Relaxed point defects in Mo9O26 (P2/c)

Each is one defect in a periodic cell, named by the atoms that it adds and removes. Nearby atoms may have rearranged, and its site needn't be the most stable one. Unless it was free, the lattice is the bulk crystal's, which may come from another functional.

One O vacancy (Mo54O155, net moment 2 μB), relaxed in r2SCAN+U:
209
Lattice="0 -12.1743 0 -14.6162 0 0.0234 -13.0708 0 -16.8795" pbc="T T T"
O -27.631 -12.097 -16.811
O -19.253 -12.155 -16.365
O -19.255 -8.105 -16.367
O -19.262 -4.038 -16.378
O -14.83 -10.126 -16.227
O -14.829 -6.135 -16.185
Mo -14.735 -4.419 -16.158
Mo -14.786 -8.429 -16.139
O -14.745 -1.946 -16.06
Mo -14.767 -0.254 -16.082
O -25.249 -8.159 -15.82
O -25.226 -4.138 -15.842
O -25.202 0 -15.843
O -21.16 -10.192 -15.551
O -21.156 -6.149 -15.561
O -21.158 -2.086 -15.568
Mo -21.195 -8.485 -15.478
O -16.613 -8.108 -15.466
Mo -21.176 -4.44 -15.488
O -16.624 -4.029 -15.532
Mo -21.18 -0.38 -15.494
O -16.607 -12.125 -15.44
O -22.801 -8.169 -14.78
O -22.771 -4.108 -14.776
O -22.78 -0.049 -14.793
O -18.251 -10.109 -14.672
O -18.22 -6.054 -14.694
O -18.219 -1.985 -14.689
Mo -18.179 -11.813 -14.61
Mo -18.171 -7.757 -14.624
Mo -18.143 -3.693 -14.63
O -14.215 -4.117 -14.479
O -14.139 -8.21 -14.369
O -14.147 -11.949 -14.321
Mo -24.685 -4.44 -14.159
O -24.563 -10.167 -14.096
Mo -24.705 -8.466 -14.136
O -20.053 -8.153 -14.087
O -24.592 -6.157 -14.089
O -20.035 -4.106 -14.104
O -24.593 -2.045 -14.122
Mo -24.674 -0.343 -14.147
O -20.055 -0.055 -14.088
O -11.735 -8.274 -13.378
O -11.652 -4.131 -13.432
O -11.693 -0.06 -13.413
O -17.66 -12.118 -12.915
O -17.634 -8.062 -12.932
O -17.636 -4.006 -12.949
Mo -13.463 -7.789 -12.668
Mo -13.457 -4.046 -12.654
O -13.453 -2.04 -12.666
Mo -13.455 -0.325 -12.657
O -13.457 -6.081 -12.635
O -23.871 -12.124 -12.371
O -23.898 -8.064 -12.341
O -23.894 -4.006 -12.336
O -15.167 -8.279 -11.937
O -15.262 -4.117 -11.876
O -15.222 -0.072 -11.896
O -16.959 -10.17 -11.186
Mo -16.828 -8.469 -11.16
O -21.482 -8.15 -11.187
O -16.929 -6.151 -11.194
O -21.494 -4.109 -11.18
O -16.952 -2.046 -11.169
O -21.475 -0.053 -11.198
Mo -16.843 -4.434 -11.125
Mo -16.856 -0.345 -11.14
O -12.772 -11.953 -10.987
O -12.752 -8.252 -10.927
O -12.699 -4.096 -10.828
Mo -8.736 -11.816 -10.698
Mo -8.756 -7.761 -10.678
Mo -8.771 -3.697 -10.677
O -8.67 -10.111 -10.635
O -8.694 -6.056 -10.61
O -8.691 -1.989 -10.617
O -18.726 -8.174 -10.492
O -18.758 -4.111 -10.508
O -18.75 -0.038 -10.494
O -10.309 -12.133 -9.871
Mo -20.338 -8.483 -9.801
O -10.306 -8.1 -9.817
Mo -20.353 -4.44 -9.796
O -10.291 -4.03 -9.776
Mo -20.349 -0.378 -9.793
O -20.374 -10.191 -9.728
O -20.372 -6.149 -9.718
O -20.367 -2.084 -9.722
O -16.261 -8.151 -9.478
O -16.303 -4.127 -9.441
O -16.329 -0.013 -9.444
Mo -12.175 -8.433 -9.179
Mo -12.182 -4.414 -9.152
O -12.171 -1.943 -9.24
Mo -12.149 -0.251 -9.225
O -12.07 -10.133 -9.082
O -12.099 -6.13 -9.137
O -7.661 -12.158 -8.944
O -7.662 -8.107 -8.932
O -7.651 -4.041 -8.929
O -13.903 -12.09 -8.47
O -13.824 -8.127 -8.431
O -13.807 -4.09 -8.391
O -20.05 -8.123 -7.915
O -20.044 -4.069 -7.91
O -20.055 -0.009 -7.913
Mo -15.529 -11.822 -7.68
O -15.633 -10.121 -7.7
Mo -15.566 -7.776 -7.679
O -15.591 -6.081 -7.705
Mo -15.571 -3.702 -7.654
O -15.576 -2.005 -7.734
O -11.443 -12.158 -7.41
O -11.394 -8.06 -7.404
O -11.375 -3.983 -7.393
Mo -7.361 -11.801 -7.053
O -7.344 -10.094 -7.126
Mo -7.363 -7.744 -7.052
O -7.342 -6.038 -7.12
Mo -7.36 -3.673 -7.052
O -7.33 -1.965 -7.124
O -17.403 -8.114 -7.032
O -17.403 -4.049 -6.993
O -17.401 -0.029 -7.043
O -8.975 -12.135 -6.37
O -8.958 -4.002 -6.353
O -19.011 -10.173 -6.257
O -8.962 -8.079 -6.339
Mo -18.953 -8.468 -6.175
O -19.014 -6.117 -6.229
Mo -18.962 -4.411 -6.164
O -19.027 -2.045 -6.209
Mo -18.941 -0.34 -6.161
O -14.949 -12.137 -5.972
O -14.939 -8.125 -5.955
O -14.939 -4.04 -5.931
O -6.222 -12.115 -5.661
Mo -10.871 -11.831 -5.73
O -10.768 -10.128 -5.7
O -6.218 -8.071 -5.662
Mo -10.86 -7.764 -5.709
O -10.757 -6.063 -5.658
O -6.226 -4.008 -5.656
Mo -10.859 -3.688 -5.688
O -10.76 -1.982 -5.629
O -12.476 -8.072 -4.961
O -12.485 -12.114 -4.944
O -12.47 -4.011 -4.947
O -3.802 -8.185 -4.508
O -3.823 -4.108 -4.492
O -3.795 -0.017 -4.507
O -14.222 -10.139 -4.183
Mo -14.24 -8.441 -4.229
O -14.227 -6.102 -4.205
Mo -14.229 -4.402 -4.203
O -14.232 -2.01 -4.214
Mo -14.23 -0.319 -4.204
O -10.057 -8.178 -3.907
O -10.021 -4.115 -3.936
O -10.045 -0.016 -3.922
O -15.973 -12.116 -3.458
O -15.981 -8.069 -3.472
O -15.989 -4.009 -3.459
O -7.618 -12.109 -2.768
O -7.633 -8.068 -2.757
O -3.083 -6.057 -2.779
O -7.619 -4.008 -2.77
O -3.083 -1.98 -2.798
Mo -2.971 -11.831 -2.697
O -3.072 -10.128 -2.727
Mo -2.983 -7.758 -2.732
Mo -2.984 -3.686 -2.74
O -13.521 -4.033 -2.475
O -13.512 -12.166 -2.428
O -13.5 -8.08 -2.449
O -9.446 -10.17 -2.15
Mo -9.521 -8.465 -2.224
O -9.454 -6.118 -2.166
Mo -9.499 -4.411 -2.239
O -9.428 -2.042 -2.198
Mo -9.518 -0.337 -2.244
O -4.867 -12.131 -2.058
O -4.881 -8.064 -2.073
O -4.886 -3.998 -2.074
Mo -6.482 -11.795 -1.377
Mo -6.485 -7.739 -1.371
O -11.056 -4.04 -1.413
Mo -6.484 -3.67 -1.375
O -11.058 -0.029 -1.364
O -6.497 -10.088 -1.3
O -11.057 -8.129 -1.341
O -6.509 -6.033 -1.301
O -6.515 -1.962 -1.305
O -2.401 -12.159 -1.016
O -2.428 -8.06 -1.047
O -2.47 -3.979 -1.036
Mo -12.935 -11.827 -0.725
O -12.845 -10.125 -0.727
Mo -12.943 -7.777 -0.747
O -12.852 -6.077 -0.707
Mo -12.889 -3.709 -0.75
O -12.884 -2.012 -0.655
O -8.411 -8.125 -0.481
O -8.417 -4.069 -0.492
O -8.402 -0.006 -0.493
O -14.583 -8.085 0.021
O -0.039 -4.098 -0.038
